Relaxed structures: PtCuPS2

In PtCuPS2, one Pt atom in 6 was replaced by Co, Ni or Au. All runs used one cell of 30 atoms, in which the atoms and the lattice relaxed.

Co substituting for Pt in PtCuPS2 (Cmc21), 1 in 6, relaxed in r2SCAN:
30
Lattice="-3.6359 -0.0366 -5.7033 -7.2719 0.0381 5.7035 5.4529 7.8547 0.0505" pbc="T T T"
S -3.639 1.268 -4.955
S 0.007 5.897 -4.948
P -1.815 3.628 -3.329
Cu -3.638 0.748 -2.772
Pt -3.662 4.986 -2.71
Pt 0.027 4.982 -2.718
S -5.454 1.915 -2.073
S -1.816 1.911 -2.064
S -1.822 6.516 -2.102
S 1.913 6.451 -2.149
P -3.648 4.234 -0.459
P 0.005 4.223 -0.475
Cu -5.433 7.075 0.017
Cu 1.83 7.083 -0.004
Pt -5.457 2.868 0.144
Pt 1.825 2.867 0.143
Cu -1.854 7.072 0.066
Pt -1.825 2.868 0.152
S -7.272 1.322 0.748
S -3.637 1.308 0.736
S 0.001 5.958 0.767
S -3.646 5.909 0.86
P -5.368 3.701 2.381
P -1.909 3.7 2.391
Cu -7.269 0.784 2.93
Cu -3.637 0.817 2.916
Co -3.638 5.015 2.977
S -5.455 1.956 3.631
S -1.908 6.49 3.568
P -3.63 4.279 5.135

Co substituting for Pt in PtCuPS2 (Cmc21), 1 in 6, relaxed in PBEsol:
30
Lattice="-3.6245 -0.0488 -5.6584 -7.2482 0.0506 5.6579 5.4351 7.7584 0.0679" pbc="T T T"
S -3.627 1.244 -4.898
S 0.007 5.835 -4.906
P -1.81 3.584 -3.308
Cu -3.623 0.741 -2.723
Pt -3.652 4.929 -2.69
Pt 0.029 4.926 -2.699
S -1.817 6.421 -2.069
S 1.917 6.35 -2.121
S -5.437 1.868 -2.042
S -1.809 1.865 -2.031
P -3.636 4.178 -0.458
P 0.004 4.166 -0.474
Cu -5.412 6.984 0.032
Cu 1.824 6.994 0.005
Pt -5.439 2.825 0.144
Pt 1.82 2.824 0.141
Cu -1.853 6.979 0.084
Pt -1.82 2.825 0.155
S -3.627 1.295 0.746
S -7.249 1.309 0.756
S 0.001 5.91 0.769
S -3.636 5.855 0.878
P -5.339 3.673 2.36
P -1.914 3.672 2.373
Cu -7.248 0.788 2.93
Cu -3.627 0.824 2.917
Co -3.626 4.965 2.953
S -5.439 1.921 3.614
S -1.911 6.402 3.555
P -3.617 4.234 5.073

Ni substituting for Pt in PtCuPS2 (Cmc21), 1 in 6, relaxed in r2SCAN:
30
Lattice="-3.6594 -0.0023 -5.7109 -7.3176 0.0024 5.7101 5.4885 7.8386 0.0035" pbc="T T T"
S 0.003 5.93 -4.961
P -1.829 3.639 -3.355
Cu -3.656 0.746 -2.837
Pt -3.679 4.99 -2.73
Pt 0.019 4.988 -2.736
S 1.902 6.468 -2.156
S -5.489 1.917 -2.115
S -1.829 1.911 -2.104
S -1.835 6.516 -2.125
P -3.663 4.221 -0.484
P 0 4.22 -0.496
Cu -5.459 7.046 0.024
Cu 1.835 7.057 -0.002
Pt -5.486 2.865 0.111
Pt -1.835 2.862 0.118
Pt 1.832 2.868 0.111
Cu -1.863 7.047 0.05
S -7.32 1.335 0.707
S -3.661 1.317 0.708
S 0.004 1.322 0.708
S -3.662 5.898 0.83
S 0 5.942 0.755
P -5.441 3.661 2.356
P -1.879 3.66 2.364
Cu -7.319 0.749 2.875
Cu -3.661 0.781 2.881
Ni -3.659 4.991 2.966
S -5.489 1.925 3.593
S -1.897 6.474 3.572
P -3.655 4.237 5.161

Ni substituting for Pt in PtCuPS2 (Cmc21), 1 in 6, relaxed in PBEsol:
30
Lattice="-3.6518 -0.003 -5.6667 -7.3016 0.0029 5.6653 5.4768 7.7403 0.0047" pbc="T T T"
S 0.003 5.876 -4.924
P -1.826 3.602 -3.342
Cu -3.646 0.748 -2.802
Pt -3.672 4.938 -2.717
Pt 0.019 4.935 -2.725
S -5.475 1.869 -2.097
S -1.824 1.866 -2.085
S -1.832 6.428 -2.099
S 1.903 6.377 -2.136
P -3.655 4.164 -0.491
P -0.001 4.161 -0.504
Cu -5.446 6.944 0.041
Cu 1.831 6.956 0.009
Pt -5.474 2.821 0.101
Pt -1.831 2.818 0.111
Pt 1.828 2.824 0.099
Cu -1.86 6.945 0.069
S -7.304 1.324 0.706
S -3.653 1.306 0.709
S 0.004 1.311 0.709
S -3.654 5.84 0.84
S 0.001 5.891 0.753
P -5.422 3.628 2.326
P -1.882 3.626 2.337
Cu -7.305 0.751 2.863
Cu -3.653 0.783 2.871
Ni -3.65 4.931 2.936
S -5.48 1.878 3.566
S -1.897 6.385 3.552
P -3.646 4.179 5.094

Ni substituting for Pt in PtCuPS2 (Cmc21), 1 in 6, relaxed in HSE06:
30
Lattice="-3.6664 -0.0086 -5.6839 -7.3216 0.0059 5.6767 5.4959 7.8483 0.0141" pbc="T T T"
S 0.001 5.911 -4.928
P -1.832 3.646 -3.331
Cu -3.646 0.722 -2.812
Pt -3.688 4.986 -2.718
Pt 0.023 4.98 -2.722
S 1.919 6.398 -2.157
S -5.501 1.947 -2.093
S -1.83 1.943 -2.075
S -1.837 6.459 -2.133
P -7.32 4.236 -0.537
P -3.666 4.223 -0.479
P -0.001 4.223 -0.486
Cu -5.464 7.076 0.032
Cu -1.862 7.084 0.048
Cu 1.838 7.087 0.004
Pt -5.489 2.877 0.109
Pt -1.84 2.874 0.122
Pt 1.833 2.882 0.116
S -7.328 1.389 0.694
S -3.667 1.371 0.687
S 0.006 1.381 0.694
S -3.661 5.877 0.828
S -0.003 5.927 0.759
P -5.449 3.661 2.347
P -1.876 3.667 2.358
Cu -7.329 0.729 2.873
Cu -3.66 0.761 2.874
Ni -3.661 4.992 2.951
S -1.907 6.415 3.541
S -5.487 1.957 3.588

Au substituting for Pt in PtCuPS2 (Cmc21), 1 in 6, relaxed in r2SCAN:
30
Lattice="-3.7147 -0.0007 -5.7669 -7.4267 -0.0012 5.7651 5.572 7.865 0.001" pbc="T T T"
S -0.009 5.952 -4.992
P -1.86 3.632 -3.385
Cu -3.726 0.792 -2.881
Pt -3.687 4.991 -2.762
Pt -0.027 4.995 -2.755
S -1.857 6.548 -2.162
S -5.566 1.911 -2.14
S -1.862 1.904 -2.136
S 1.792 6.574 -2.143
P -3.707 4.214 -0.503
P -0.003 4.218 -0.501
P -7.432 4.205 -0.439
Cu -5.557 7.067 0.028
Cu -1.85 7.072 0.011
Cu 1.846 7.073 0.031
Pt -5.579 2.857 0.12
Pt -1.846 2.861 0.114
Pt 1.85 2.866 0.123
S -7.434 1.322 0.705
S -3.71 1.333 0.714
S -0.003 1.327 0.709
S -3.706 5.969 0.714
S 0.002 5.944 0.761
P -5.638 3.614 2.368
P -1.782 3.618 2.361
Cu -7.424 0.797 2.888
Cu -3.71 0.799 2.887
Au -3.705 5.001 3.014
S -5.576 1.908 3.635
S -1.775 6.582 3.625

Au substituting for Pt in PtCuPS2 (Cmc21), 1 in 6, relaxed in PBEsol:
30
Lattice="-3.7066 -0.0028 -5.7214 -7.4119 0.0017 5.7205 5.56 7.7668 0.0037" pbc="T T T"
S -0.01 5.9 -4.952
P -1.855 3.594 -3.371
Cu -3.714 0.798 -2.842
Pt -3.68 4.939 -2.747
Pt -0.027 4.944 -2.742
S -5.556 1.863 -2.116
S -1.858 1.858 -2.114
S -1.854 6.461 -2.138
S 1.789 6.485 -2.121
P -7.417 4.146 -0.45
P -3.7 4.152 -0.51
P -0.003 4.158 -0.509
Cu -5.553 6.967 0.046
Cu -1.844 6.972 0.028
Cu 1.843 6.972 0.044
Pt -5.566 2.812 0.11
Pt -1.844 2.815 0.105
Pt 1.845 2.82 0.112
S -7.419 1.312 0.711
S -3.703 1.321 0.715
S -0.002 1.315 0.711
S -3.698 5.914 0.716
S 0.002 5.893 0.758
P -5.625 3.579 2.34
P -1.78 3.581 2.332
Cu -7.412 0.804 2.884
Cu -3.704 0.806 2.88
Au -3.698 4.949 2.982
S -5.564 1.862 3.613
S -1.774 6.492 3.605

Au substituting for Pt in PtCuPS2 (Cmc21), 1 in 6, relaxed in HSE06:
30
Lattice="-3.7214 -0.0107 -5.7327 -7.4261 -0.0032 5.7219 5.5836 7.8926 0.0136" pbc="T T T"
S -0.008 5.934 -4.953
P -1.861 3.639 -3.362
Cu -3.719 0.768 -2.847
Pt -3.684 4.996 -2.743
Pt -0.033 4.999 -2.74
S -1.861 6.508 -2.16
S -5.568 1.933 -2.123
S -1.86 1.934 -2.11
S 1.795 6.525 -2.144
P -3.707 4.217 -0.495
P -0.003 4.227 -0.493
P -7.432 4.207 -0.446
Cu -1.846 7.103 0.03
Cu 1.852 7.114 0.043
Pt -5.582 2.86 0.107
Pt -1.847 2.874 0.113
Pt 1.852 2.884 0.118
Cu -5.544 7.1 0.054
S -7.437 1.372 0.674
S -3.713 1.388 0.688
S 0.004 1.39 0.693
S -3.697 5.942 0.737
S 0.009 5.93 0.769
P -5.645 3.618 2.347
P -1.777 3.635 2.354
Cu -7.419 0.782 2.873
Cu -3.71 0.786 2.875
Au -3.697 5.013 2.996
S -5.581 1.937 3.618
S -1.743 6.562 3.603
